Relaxed surfaces of CdBe3Se4 (P21)

Miller indices refer to the conventional cell with roughly a = 15.2 Å, b = 6.2 Å, c = 6.6 Å, beta = 90.1°. A slab's termination, or an adsorbate's site, needn't be the most stable one. Unless it was free, the lattice is the bulk crystal's, which may come from another functional.

A (100) slab (12 Be, 4 Cd and 16 Se atoms), relaxed in r2SCAN+rVV10:
32
Lattice="6.2145 0 0 0 6.5572 0 0 0 27.6728" pbc="T T F"
Se 2.695 3.821 7.234
Se 5.308 6.409 7.159
Cd 0.197 4.157 7.627
Be 3.34 5.807 7.696
Se 2.184 0.67 8.851
Be 6.141 0.556 9.081
Be 3.078 2.715 9.122
Se 5.31 2.606 9.404
Se 2.199 3.521 11.048
Se 5.676 5.937 10.983
Cd 3.056 6.002 11.026
Be 6.165 3.703 11.142
Be 6.151 0.538 12.87
Be 3.026 2.71 12.96
Se 5.321 2.658 12.954
Se 2.172 0.654 13.157
Se 5.279 5.883 14.516
Be 6.133 3.827 14.713
Se 2.214 3.879 14.719
Be 3.044 5.999 14.803
Be 3.058 2.835 16.531
Cd 6.163 0.535 16.647
Se 5.306 3.017 16.625
Se 2.569 0.601 16.69
Se 2.203 3.931 18.268
Be 6.185 3.822 18.551
Be 3.033 5.981 18.591
Se 5.292 5.867 18.822
Be 0.232 0.73 19.977
Cd 3.304 2.38 20.046
Se 5.802 2.717 20.439
Se 2.201 0.128 20.514

A (100) slab (12 Be, 4 Cd and 16 Se atoms), relaxed in r2SCAN+rVV10:
32
Lattice="6.2145 0 0 0 6.5572 0 0 0 28.2203" pbc="T T F"
Se 5.291 5.93 7.03
Se 2.214 3.884 7.388
Be 0.129 4.248 7.808
Be 3.322 5.68 7.859
Cd 6.174 0.509 9.216
Be 3.049 2.862 9.182
Se 2.587 0.601 9.344
Se 5.312 2.995 9.253
Se 2.208 3.908 10.969
Be 6.186 3.833 11.137
Be 3.081 5.946 11.235
Se 5.317 5.859 11.437
Se 5.667 2.577 12.882
Se 2.206 0.197 13.129
Be 6.196 0.443 13.137
Cd 3.058 2.67 13.102
Cd 6.165 3.847 15.119
Be 3.089 6.074 15.084
Se 5.313 6.32 15.091
Se 2.559 3.94 15.338
Se 2.21 0.658 16.783
Be 6.188 0.571 16.986
Be 3.078 2.684 17.083
Se 5.315 2.609 17.252
Se 5.694 5.916 18.876
Se 2.205 3.522 18.967
Be 6.156 3.655 19.039
Cd 3.066 6.008 19.005
Be 0.215 0.837 20.361
Be 3.236 2.269 20.413
Se 5.321 2.633 20.833
Se 2.184 0.587 21.19

A (10-1) slab (24 Be, 8 Cd and 32 Se atoms), relaxed in r2SCAN+rVV10 with the first 25 atoms held:
64
Lattice="6.2145 0 0 0 16.5487 0 0 0 25.7992" pbc="T T F"
Be 3.091 6.309 10.799
Se 5.328 6.612 10.822
Se 2.615 4.112 11.11
Cd 6.214 4.158 11.068
Se 5.692 0.107 11.549
Cd 3.08 16.415 11.559
Se 2.585 13.851 11.835
Cd 6.187 14.092 11.825
Cd 3.107 9.8 12.316
Se 5.722 9.847 12.274
Se 2.221 7.346 12.563
Be 6.198 7.649 12.585
Be 3.099 3.367 13.214
Be 6.214 1.227 13.399
Se 5.341 3.273 13.377
Se 2.232 1.348 13.544
Be 3.113 13.263 13.903
Be 0.001 11.077 14.107
Se 5.337 13.137 14.111
Se 2.226 11.265 14.309
Be 3.071 6.687 14.521
Se 5.365 6.751 14.508
Se 2.258 4.617 14.9
Be 6.178 4.681 14.887
Se 5.333 0.103 15.099
Se 5.359 5.966 7.215
Se 2.252 3.889 7.398
Be 3.295 5.713 7.737
Be 0.165 4.187 7.808
Se 5.358 15.846 7.945
Se 2.252 13.828 8.156
Be 3.269 15.692 8.386
Se 5.384 9.352 8.495
Be 0.164 14.078 8.566
Be 6.088 7.304 8.833
Se 2.241 7.238 8.898
Se 5.34 2.725 9.017
Be 3.343 9.129 9.014
Se 2.234 0.841 9.246
Be 3.1 2.916 9.204
Be 6.208 0.7 9.429
Se 5.351 12.621 9.796
Be 3.108 12.787 9.908
Se 2.242 10.714 9.967
Be 6.203 10.558 10.141
Se 2.245 14.777 15.346
Be 3.107 0.351 15.354
Be 6.213 14.632 15.615
Se 5.351 10.049 15.882
Se 2.25 8.123 16.015
Be 3.101 10.194 16.104
Be 0 8.014 16.216
Cd 0.273 1.692 16.783
Be 3.017 3.671 16.887
Se 5.322 4.015 16.873
Se 2.754 1.474 17.219
Cd 3.395 13.448 17.287
Cd 0.297 11.746 17.493
Se 5.805 14.214 17.756
Cd 3.374 6.862 18.004
Be 0.301 5.394 18.064
Se 2.706 11.094 18.095
Se 5.848 7.408 18.332
Se 2.206 4.702 18.698

A (101) slab (24 Be, 8 Cd and 32 Se atoms), relaxed in r2SCAN+rVV10 with the first 25 atoms held:
64
Lattice="6.2145 0 0 0 16.5645 0 0 0 25.944" pbc="T T F"
Se 2.221 13.073 10.719
Se 5.339 0.745 11.04
Be 3.106 0.933 11.052
Cd 6.187 3.205 11.325
Se 2.585 3.047 11.507
Se 5.333 7.343 11.71
Be 3.108 7.62 11.712
Cd 6.214 9.798 12.013
Se 2.615 9.797 12.076
Be 3.071 14.045 12.543
Se 5.365 14.079 12.488
Se 2.234 16.11 12.555
Be 6.206 16.163 12.736
Se 2.23 6.203 13.208
Be 3.113 4.148 13.354
Be 0.006 6.267 13.442
Se 5.337 4.212 13.588
Be 3.099 10.816 14.061
Se 5.341 10.869 14.241
Se 2.258 12.9 14.309
Be 6.178 12.934 14.253
Se 5.722 0.618 14.721
Cd 3.107 0.617 14.784
Be 0.001 2.795 15.084
Se 2.226 3.072 15.086
Se 2.251 3.546 7.06
Se 5.358 1.471 7.415
Be 3.278 1.821 7.762
Be 0.268 3.255 7.812
Se 5.348 8.219 8.098
Se 2.242 10.37 8.327
Be 3.279 8.525 8.599
Se 5.874 14.543 8.62
Be 0.162 9.985 8.744
Be 6.159 0.137 9.026
Se 2.219 0.433 9.047
Cd 3.402 14.69 9.09
Se 5.696 4.728 9.211
Cd 3.069 4.54 9.341
Be 6.189 6.889 9.665
Se 2.235 7.013 9.737
Se 5.318 11.335 10.054
Be 3.073 11.077 10.263
Be 6.209 13.367 10.467
Se 5.673 7.374 15.286
Cd 3.068 7.072 15.582
Be 6.172 9.488 15.824
Se 2.236 9.605 15.758
Se 5.357 13.883 16.089
Be 3.119 13.65 16.306
Be 6.181 15.892 16.533
Se 2.214 15.653 16.74
Se 5.317 3.386 17.071
Cd 0.301 5.686 17.066
Be 3.023 3.629 17.155
Be 3.407 10.586 17.313
Cd 0.263 12.118 17.668
Se 2.73 5.734 17.8
Se 5.337 9.826 17.844
Be 3.272 0.445 18.046
Se 2.756 12.444 18.139
Be 0.178 1.882 18.197
Se 5.347 0.043 18.465
Se 2.237 2.202 18.691

A (001) slab (24 Be, 8 Cd and 32 Se atoms), relaxed in r2SCAN+rVV10 with the first 32 atoms held:
64
Lattice="6.2145 0 0 0 15.2028 0 0 0 25.6077" pbc="T T F"
Se 5.692 1.244 10.486
Se 5.339 12.055 10.52
Cd 3.08 1.027 10.591
Be 3.071 8.463 10.608
Se 5.365 8.517 10.571
Be 3.106 12.224 10.606
Be 3.099 4.897 10.723
Se 5.341 4.874 10.911
Se 2.234 10.354 11.436
Be 6.206 10.332 11.624
Be 6.214 3.005 11.741
Be 6.178 6.766 11.739
Se 2.232 3.173 11.827
Se 2.258 6.712 11.776
Cd 6.187 14.202 11.756
Se 2.585 13.985 11.861
Se 5.333 2.647 13.747
Se 5.328 6.937 13.798
Se 5.722 10.482 13.85
Be 3.108 2.9 13.859
Be 3.091 6.65 13.897
Cd 3.107 10.456 13.907
Be 3.113 14.265 13.992
Se 5.337 14.231 14.233
Se 2.23 1.007 14.672
Be 0.006 0.973 14.912
Cd 6.214 4.781 14.997
Be 6.198 8.588 15.007
Be 0.001 12.337 15.045
Se 2.615 4.755 15.054
Se 2.221 8.301 15.106
Se 2.226 12.59 15.157
Se 5.394 2.626 7.038
Se 5.361 6.927 7.128
Se 5.894 10.485 7.232
Se 5.397 14.211 7.502
Cd 3.427 10.441 7.731
Be 3.454 2.79 7.798
Be 3.443 6.61 7.897
Be 3.349 14.344 7.922
Se 2.236 1.002 8.04
Be 6.141 0.958 8.284
Cd 6.126 4.754 8.348
Be 6.135 8.585 8.391
Be 6.166 12.334 8.44
Se 2.587 4.693 8.516
Se 2.224 8.28 8.527
Se 2.232 12.602 8.565
Se 5.661 1.259 17.077
Se 5.355 8.49 17.119
Se 5.329 12.059 17.097
Cd 3.005 0.988 17.245
Be 2.975 8.487 17.202
Be 3.037 4.878 17.318
Be 3.031 12.253 17.264
Se 5.35 4.877 17.55
Be 0.243 10.297 17.622
Be 0.338 3.095 17.817
Be 0.264 6.71 17.756
Cd 0.352 14.174 17.957
Se 2.271 10.358 18.16
Se 2.297 6.717 18.315
Se 2.306 3.165 18.501
Se 2.773 13.969 18.65

A (201) slab (36 Be, 12 Cd and 48 Se atoms), relaxed in r2SCAN+rVV10:
96
Lattice="6.2145 0 0 0 20.0907 0 0 0 29.7265" pbc="T T F"
Se 2.199 18.556 7.03
Se 5.822 15.97 7.595
Be 0.292 17.979 7.777
Cd 3.332 16.453 7.943
Se 2.724 1.706 8.417
Se 2.214 12.006 8.544
Cd 0.25 1.593 8.838
Be 2.998 19.638 8.801
Se 5.318 9.879 8.907
Se 5.297 19.383 8.941
Be 0.137 11.749 9.053
Se 2.213 5.14 9.213
Be 3.253 10.318 9.33
Be 6.19 15.429 9.721
Se 5.287 13.398 9.945
Be 3.002 3.223 10.001
Be 0.282 5.157 10.042
Se 2.215 15.287 10.004
Be 3.037 13.243 10.198
Se 5.286 3.364 10.31
Be 6.17 9.08 10.79
Se 2.203 18.743 10.751
Se 2.208 9.202 10.858
Be 6.172 18.814 10.949
Se 5.648 6.894 10.978
Cd 3.022 6.688 11.122
Be 3.032 16.773 11.441
Se 5.336 16.769 11.38
Se 2.188 2.732 12.058
Be 6.18 2.471 12.194
Se 2.57 12.549 12.315
Cd 6.166 12.54 12.282
Se 5.68 0.294 12.518
Cd 3.063 0.322 12.567
Se 5.298 10.082 12.613
Be 3.069 10.348 12.588
Cd 6.14 6.053 13.443
Be 6.138 16.208 13.409
Se 2.218 16.185 13.464
Se 2.543 5.956 13.637
Be 3.052 3.794 13.816
Se 5.291 3.609 13.881
Be 3.054 14.121 13.883
Se 5.294 14.243 14.056
Se 2.184 9.469 14.427
Be 6.171 9.61 14.607
Be 6.161 19.712 14.636
Se 5.29 17.684 14.844
Se 2.183 19.554 14.883
Be 3.064 7.537 15.12
Be 3.054 17.526 15.091
Se 5.291 7.678 15.299
Se 2.187 2.904 15.671
Be 6.162 3.026 15.843
Se 2.183 13.538 15.845
Be 6.159 13.354 15.91
Se 5.65 11.191 16.089
Be 3.031 0.939 16.317
Se 5.325 0.962 16.263
Cd 3.033 11.094 16.284
Be 6.176 6.799 17.139
Se 2.191 7.065 17.114
Cd 6.171 16.825 17.16
Se 2.573 16.853 17.209
Cd 3.058 4.607 17.444
Se 5.678 4.598 17.412
Be 3.072 14.676 17.532
Se 5.295 14.415 17.668
Se 2.228 0.378 18.346
Be 6.14 0.375 18.286
Cd 6.129 10.459 18.604
Se 2.541 10.253 18.748
Be 3.065 18.424 18.778
Se 5.316 7.945 18.869
Be 3.063 8.068 18.937
Se 5.31 18.495 18.975
Se 2.179 13.783 19.417
Be 6.144 3.905 19.528
Se 5.322 1.86 19.722
Be 3.389 11.99 19.685
Be 6.109 13.924 19.725
Se 2.18 3.749 19.781
Be 3.083 1.718 20.005
Be 0.146 6.829 20.397
Se 5.321 12.008 20.514
Be 3.244 5.398 20.674
Se 2.211 7.268 20.819
Se 2.19 17.855 20.785
Cd 3.357 15.555 20.888
Be 6.105 17.6 20.926
Se 5.321 5.141 21.182
Se 5.831 15.441 21.309
Cd 0.225 0.694 21.783
Be 3.4 19.259 21.95
Se 2.715 1.177 22.131
Se 5.306 18.682 22.697

A (20-1) slab (36 Be, 12 Cd and 48 Se atoms), relaxed in r2SCAN+rVV10 with the first 32 atoms held:
96
Lattice="6.2145 0 0 0 20.0645 0 0 0 28.5279" pbc="T T F"
Se 2.615 7.472 12.185
Cd 6.214 7.529 12.158
Be 0.001 17.495 12.166
Se 2.226 17.614 12.416
Be 3.091 9.661 12.548
Be 3.113 19.642 12.628
Se 5.328 9.943 12.66
Se 5.337 19.459 12.788
Se 2.234 14.074 13.107
Be 6.206 13.934 13.234
Be 6.214 4.033 13.502
Se 5.339 15.96 13.525
Se 2.232 4.105 13.677
Be 3.106 16.032 13.7
Be 3.099 6.13 13.968
Se 5.341 5.991 14.095
Se 2.23 0.605 14.414
Se 2.221 10.121 14.541
Be 0.006 0.423 14.573
Be 6.198 10.403 14.654
Se 5.333 2.451 14.786
Be 3.108 2.569 15.036
Cd 3.107 12.536 15.043
Se 5.722 12.593 15.017
Se 2.585 16.544 15.8
Cd 6.187 16.777 15.863
Se 2.258 6.816 15.952
Be 6.178 6.881 15.958
Be 3.071 8.904 16.212
Se 5.365 8.969 16.218
Cd 3.08 19.073 16.307
Se 5.692 19.306 16.37
Se 2.777 11.637 7.161
Se 2.264 1.827 7.314
Cd 0.322 12.087 7.63
Se 5.319 14.329 7.608
Se 5.367 3.806 7.708
Be 0.183 1.938 7.777
Be 3.404 13.482 8.03
Se 2.266 18.337 7.985
Be 3.278 3.532 8.098
Se 5.337 0.165 8.474
Se 2.289 8.323 8.535
Be 3.035 0.231 8.648
Be 0.313 18.431 8.756
Be 0.241 8.419 9.019
Be 3.063 10.336 8.969
Se 5.363 10.27 9.12
Se 2.247 4.905 9.42
Be 0.011 4.709 9.533
Se 2.233 14.433 9.594
Be 6.17 14.671 9.62
Se 5.349 6.749 9.777
Be 3.104 6.912 10.007
Cd 3.078 16.927 9.992
Se 5.72 16.881 10.08
Se 2.583 0.757 10.812
Cd 6.172 1.004 10.9
Se 2.266 11.086 10.984
Be 6.188 11.165 11.009
Se 5.367 13.257 11.247
Cd 3.069 3.288 11.344
Be 3.065 13.178 11.261
Se 5.691 3.539 11.379
Cd 6.2 3.22 17.136
Be 6.205 13.205 17.137
Se 2.616 3.186 17.151
Se 2.231 13.306 17.405
Be 3.097 5.388 17.499
Se 5.338 5.662 17.604
Be 3.114 15.331 17.58
Se 5.346 15.177 17.776
Se 2.229 9.828 18.047
Be 6.206 9.595 18.252
Se 5.351 11.662 18.51
Be 6.213 19.714 18.533
Se 2.247 19.855 18.692
Be 3.11 11.75 18.778
Be 3.111 1.853 18.966
Se 5.358 1.656 19.11
Se 2.245 16.293 19.43
Se 2.218 5.932 19.508
Be 3.331 18.163 19.479
Be 6.154 6.215 19.621
Cd 3.412 8.216 19.661
Be 6.172 16.182 19.671
Se 5.385 18.233 19.925
Se 5.883 8.381 20.094
Be 0.188 3.015 20.444
Be 3.308 4.431 20.618
Cd 0.308 12.78 20.554
Se 2.26 2.596 20.879
Se 2.714 11.971 20.947
Cd 3.453 14.441 20.869
Se 5.362 4.763 21.14
Se 5.841 15.047 21.557

A (401) slab (48 Be, 16 Cd and 64 Se atoms), relaxed in r2SCAN+rVV10:
128
Lattice="6.2145 0 0 0 30.3336 0 0 0 25.762" pbc="T T F"
Se 2.24 23.301 6.975
Se 2.236 27.788 6.975
Se 2.218 16.21 7.094
Se 2.242 11.909 7.281
Se 2.709 1.062 7.404
Se 2.729 19.747 7.364
Se 2.251 4.83 7.486
Se 2.245 8.457 7.654
Be 0.311 23.566 7.743
Be 0.301 27.475 7.712
Cd 0.233 0.971 7.837
Cd 0.251 19.762 7.789
Be 0.213 4.895 8
Be 0.321 15.952 7.954
Se 5.621 25.521 8.009
Be 0.191 8.535 8.084
Be 0.307 12.102 8.058
Cd 2.944 25.544 8.12
Se 5.279 6.702 8.273
Be 3.012 21.728 8.331
Be 2.997 29.371 8.338
Cd 2.998 14.111 8.421
Be 2.996 17.803 8.418
Be 2.997 2.999 8.508
Se 5.288 29.083 8.515
Se 5.292 3.161 8.619
Be 2.977 6.615 8.6
Be 2.936 10.309 8.62
Se 5.664 14.056 8.579
Se 5.296 17.609 8.631
Se 5.301 21.952 8.558
Se 5.334 10.349 8.656
Se 2.189 21.929 10.428
Se 2.187 29.076 10.441
Se 2.201 17.596 10.541
Se 2.183 3.065 10.6
Be 6.181 21.718 10.634
Cd 6.132 25.5 10.649
Be 6.175 29.247 10.592
Be 6.171 2.9 10.678
Be 6.177 17.748 10.712
Cd 6.156 6.611 10.82
Se 2.221 10.439 10.795
Be 6.149 10.455 10.798
Be 6.175 14.148 10.808
Se 2.541 25.492 10.793
Se 2.561 6.656 10.857
Se 2.202 14.084 10.98
Se 5.634 0.888 11.461
Cd 3.07 19.796 11.64
Se 5.682 19.76 11.65
Cd 3.02 0.867 11.714
Se 5.293 12.309 11.658
Be 3.046 23.525 11.716
Be 3.045 27.451 11.709
Be 3.043 4.688 11.848
Be 3.026 15.961 11.828
Se 5.327 15.974 11.824
Be 3.041 8.631 11.854
Be 3.047 12.248 11.884
Se 5.283 23.347 11.855
Se 5.277 27.646 11.863
Se 5.274 4.449 12.003
Se 5.289 8.782 11.991
Se 2.181 23.301 13.771
Se 2.167 27.634 13.759
Se 2.17 4.437 13.899
Se 2.176 8.736 13.907
Se 2.22 16.109 13.938
Be 6.134 16.122 13.934
Be 6.155 19.835 13.878
Be 6.148 23.452 13.908
Be 6.15 27.394 13.914
Cd 6.127 0.882 14.048
Be 6.153 8.558 14.046
Be 6.152 4.631 14.053
Se 2.575 12.323 14.112
Cd 6.177 12.287 14.122
Se 2.186 19.773 14.104
Se 2.527 0.861 14.301
Se 5.31 17.999 14.782
Se 5.668 25.426 14.905
Cd 3.049 25.472 14.942
Se 5.648 6.591 14.969
Be 3.067 17.935 14.954
Be 3.042 21.627 14.964
Se 5.328 21.643 14.967
Cd 3.025 6.583 15.113
Be 3.074 10.365 15.128
Be 3.069 14.334 15.05
Be 3.063 29.183 15.084
Be 3.068 2.836 15.17
Se 5.308 14.486 15.221
Se 5.291 29.017 15.162
Se 5.294 3.006 15.321
Se 5.296 10.154 15.334
Se 2.189 14.474 17.131
Se 2.226 21.733 17.107
Be 6.044 21.773 17.142
Se 2.185 28.922 17.143
Se 2.18 3 17.247
Se 2.194 10.131 17.204
Se 2.557 18.027 17.183
Be 6.085 25.468 17.162
Be 6.103 14.28 17.344
Cd 6.105 17.972 17.341
Be 6.105 29.084 17.254
Be 6.105 2.711 17.424
Be 6.119 10.355 17.431
Se 2.172 25.38 17.489
Cd 6.051 6.539 17.643
Be 3.414 19.981 17.704
Be 3.299 23.547 17.678
Se 2.514 6.561 17.753
Be 3.429 16.13 17.808
Be 3.32 27.187 17.762
Cd 3.34 0.778 17.925
Be 3.418 8.516 18.019
Cd 3.358 12.321 17.973
Be 3.409 4.607 18.05
Se 5.352 23.625 18.108
Se 5.358 27.253 18.276
Se 5.816 0.687 18.358
Se 5.836 12.335 18.398
Se 5.349 20.173 18.481
Se 5.325 15.872 18.668
Se 5.343 4.294 18.787
Se 5.347 8.781 18.787

A (40-1) slab (48 Be, 16 Cd and 64 Se atoms), relaxed in r2SCAN+rVV10:
128
Lattice="6.2145 0 0 0 30.2989 0 0 0 25.8236" pbc="T T F"
Se 2.74 1.625 6.9
Se 2.259 6.089 7.116
Se 2.249 24.735 7.067
Se 2.216 20.491 7.203
Se 2.748 13.251 7.432
Se 2.244 28.339 7.466
Cd 0.329 1.808 7.645
Se 2.244 9.64 7.573
Se 2.214 16.949 7.616
Be 0.3 5.946 7.817
Be 0.31 24.567 7.833
Cd 0.293 13.313 7.928
Be 0.199 28.23 7.908
Be 0.298 20.709 8.033
Se 5.296 7.699 8.14
Be 0.206 9.532 8.064
Se 5.311 26.366 8.087
Be 0.194 17.107 8.194
Cd 2.985 3.866 8.261
Be 2.999 26.417 8.276
Be 3.022 30.239 8.32
Be 2.993 7.728 8.406
Cd 2.994 22.65 8.432
Se 5.63 4.101 8.523
Be 2.922 18.855 8.502
Se 5.301 29.993 8.526
Be 2.988 15.119 8.617
Se 5.319 18.942 8.614
Se 5.668 22.68 8.6
Be 3 11.404 8.673
Se 5.296 11.212 8.824
Se 5.267 15.387 8.838
Se 2.187 0.328 10.417
Se 2.545 26.224 10.482
Be 6.18 0.094 10.572
Se 2.196 19.109 10.63
Cd 6.141 26.413 10.649
Be 6.182 3.87 10.7
Se 2.566 7.582 10.657
Cd 6.163 7.645 10.691
Se 2.172 14.911 10.698
Se 2.201 3.887 10.832
Se 2.208 11.365 10.835
Be 6.176 18.935 10.758
Be 6.186 22.616 10.835
Be 6.136 11.43 10.905
Be 6.156 15.15 10.904
Se 2.201 22.668 11.004
Se 5.288 1.954 11.389
Be 3.052 1.995 11.633
Se 5.295 20.756 11.656
Cd 3.019 28.497 11.68
Be 3.043 5.694 11.829
Be 3.024 9.486 11.781
Be 3.01 13.211 11.843
Be 3.055 20.782 11.792
Be 3.059 24.535 11.831
Se 5.291 5.513 11.913
Se 5.311 13.288 11.884
Se 5.635 28.677 11.868
Se 5.265 9.71 12.009
Cd 3.052 17.023 11.954
Se 5.671 17.085 11.975
Se 5.291 24.32 11.961
Se 2.563 1.87 13.849
Se 2.158 9.244 13.814
Cd 6.159 1.932 13.87
Se 2.203 5.667 13.94
Se 2.183 13.442 13.911
Se 2.184 24.934 13.863
Be 6.118 5.744 13.98
Be 6.132 9.468 14.042
Be 6.15 13.261 13.995
Se 2.528 20.577 13.956
Be 6.166 24.718 13.992
Be 6.162 28.471 14.031
Cd 6.126 20.757 14.143
Be 6.159 16.96 14.19
Se 2.188 28.498 14.168
Se 2.181 17.001 14.435
Se 5.308 26.585 14.82
Be 3.049 3.805 14.92
Be 3.029 7.525 14.919
Se 5.315 7.59 14.988
Se 5.308 15.068 14.991
Be 3.079 26.638 14.988
Be 3.069 0.02 15.065
Se 5.279 4.044 15.125
Cd 3.056 11.31 15.133
Be 3.074 15.085 15.123
Se 5.674 11.373 15.166
Cd 3.034 22.84 15.174
Se 5.304 30.145 15.194
Be 3.073 18.861 15.251
Se 5.652 23.03 15.342
Se 5.294 18.627 15.407
Se 2.16 3.568 16.986
Se 2.188 7.743 16.999
Se 2.212 0.012 17.21
Be 6.095 3.836 17.206
Be 6.107 7.551 17.15
Se 2.56 26.574 17.224
Be 6.029 0.1 17.321
Se 2.522 14.853 17.301
Se 2.194 19.261 17.298
Be 6.1 11.227 17.418
Cd 6.101 26.604 17.391
Be 6.129 19.015 17.504
Be 6.106 22.836 17.547
Be 3.301 1.847 17.629
Cd 6.093 15.089 17.563
Se 2.189 11.256 17.683
Se 2.203 22.888 17.737
Be 3.313 9.423 17.76
Be 3.406 28.545 17.791
Cd 3.4 5.642 17.896
Be 3.306 21.024 17.915
Be 3.407 13.009 18.007
Be 3.417 24.686 17.99
Se 5.322 2.006 18.208
Cd 3.436 17.147 18.179
Se 5.351 9.315 18.25
Se 5.855 5.704 18.392
Se 5.352 20.915 18.358
Se 5.323 28.763 18.621
Se 5.366 12.866 18.708
Se 5.356 24.518 18.757
Se 5.847 17.33 18.924

A (10-1) slab (48 Be, 16 Cd and 64 Se atoms), relaxed in r2SCAN+rVV10:
128
Lattice="6.2145 0 0 0 33.0973 0 0 0 26.7139" pbc="T T F"
Se 5.777 19.399 6.929
Se 2.653 16.266 7.302
Cd 3.391 18.723 7.558
Cd 0.253 17.064 7.774
Se 5.83 28.928 7.881
Se 5.799 12.445 7.952
Se 2.188 26.303 8.126
Se 2.181 9.837 8.181
Cd 3.345 28.576 8.345
Cd 3.299 12.131 8.425
Be 0.238 10.547 8.748
Be 0.249 27.033 8.69
Se 5.308 22.499 8.828
Se 5.296 6.017 8.858
Be 6.097 20.42 8.882
Se 2.204 3.933 8.961
Se 2.178 20.465 9.119
Be 0.116 4.215 9.385
Be 3.219 5.762 9.38
Be 3.066 15.862 9.439
Be 3.272 22.307 9.369
Se 5.345 32.301 9.448
Se 5.307 15.727 9.709
Be 6.128 30.225 9.686
Be 6.179 13.635 9.79
Se 2.199 30.388 9.888
Be 3.292 32.254 9.918
Se 2.196 13.879 10.036
Be 2.995 25.812 10.127
Be 2.989 9.322 10.177
Se 5.328 25.868 10.198
Se 5.322 9.384 10.261
Se 5.304 2.701 10.545
Be 6.098 7.275 10.495
Be 6.094 23.746 10.466
Se 2.2 7.244 10.614
Se 2.201 23.737 10.608
Be 3.065 2.916 10.735
Se 5.281 19.25 10.67
Se 2.205 0.823 10.763
Be 6.174 0.637 10.911
Se 2.181 17.353 10.922
Be 3.049 19.414 10.925
Be 6.155 17.238 11.139
Se 5.295 29.186 11.518
Se 5.291 12.658 11.623
Se 2.189 27.23 11.688
Be 3.059 29.281 11.657
Se 2.187 10.718 11.765
Be 3.052 12.779 11.787
Be 6.152 27.161 11.873
Be 6.152 10.631 11.972
Be 3.042 6.319 12.504
Se 5.283 6.595 12.466
Be 3.046 22.857 12.523
Se 5.279 23.137 12.463
Cd 6.155 4.115 12.641
Se 2.568 4.094 12.662
Cd 6.154 20.679 12.695
Se 2.559 20.648 12.757
Se 5.645 0.115 13.044
Cd 3.031 32.962 13.098
Cd 3.013 16.382 13.214
Se 5.628 16.651 13.217
Se 2.521 30.405 13.497
Cd 6.12 30.674 13.5
Cd 6.138 14.094 13.616
Se 2.537 13.844 13.67
Cd 3.046 26.376 14.019
Se 5.666 26.407 13.957
Cd 3.047 9.844 14.073
Se 5.675 9.865 14.052
Se 2.176 7.364 14.248
Be 6.149 7.64 14.21
Be 6.153 24.199 14.191
Se 2.172 23.919 14.251
Be 3.045 3.327 14.742
Be 3.044 19.895 14.841
Be 6.16 1.179 14.927
Se 5.294 3.24 14.949
Se 5.297 19.826 15.026
Se 2.184 1.3 15.091
Be 6.167 17.775 15.057
Se 2.188 17.87 15.196
Be 3.047 29.818 15.575
Be 3.066 13.321 15.803
Be 6.156 27.642 15.789
Se 5.288 29.703 15.792
Be 6.172 11.043 15.979
Se 5.312 13.136 15.951
Se 2.174 27.806 16.044
Se 5.307 6.715 16.1
Se 5.309 23.319 16.106
Be 2.991 6.683 16.219
Se 2.197 11.257 16.169
Be 2.987 23.309 16.248
Se 2.215 4.574 16.453
Be 6.096 4.637 16.537
Se 2.221 21.187 16.515
Be 6.102 21.243 16.587
Se 5.303 0.079 16.678
Be 0.185 14.802 16.796
Se 5.306 16.668 16.826
Be 3.072 0.323 16.924
Be 3.021 16.831 17.028
Se 2.2 31.328 17.005
Be 0.112 8.196 17.334
Be 3.224 9.743 17.329
Se 2.238 14.755 17.266
Be 0.164 24.749 17.345
Be 6.173 31.194 17.275
Se 5.285 26.591 17.595
Se 5.312 10.026 17.753
Be 2.989 26.636 17.832
Se 2.189 7.941 17.856
Se 2.201 24.556 17.886
Be 3.345 3.412 17.966
Be 3.356 20.023 18.024
Cd 0.192 1.828 18.289
Cd 0.238 18.479 18.369
Se 5.288 4.122 18.533
Se 5.296 20.753 18.587
Se 2.692 1.513 18.762
Se 2.723 18.128 18.832
Cd 3.36 29.992 18.94
Cd 0.284 28.333 19.156
Se 5.76 30.79 19.412
Se 2.67 27.657 19.785
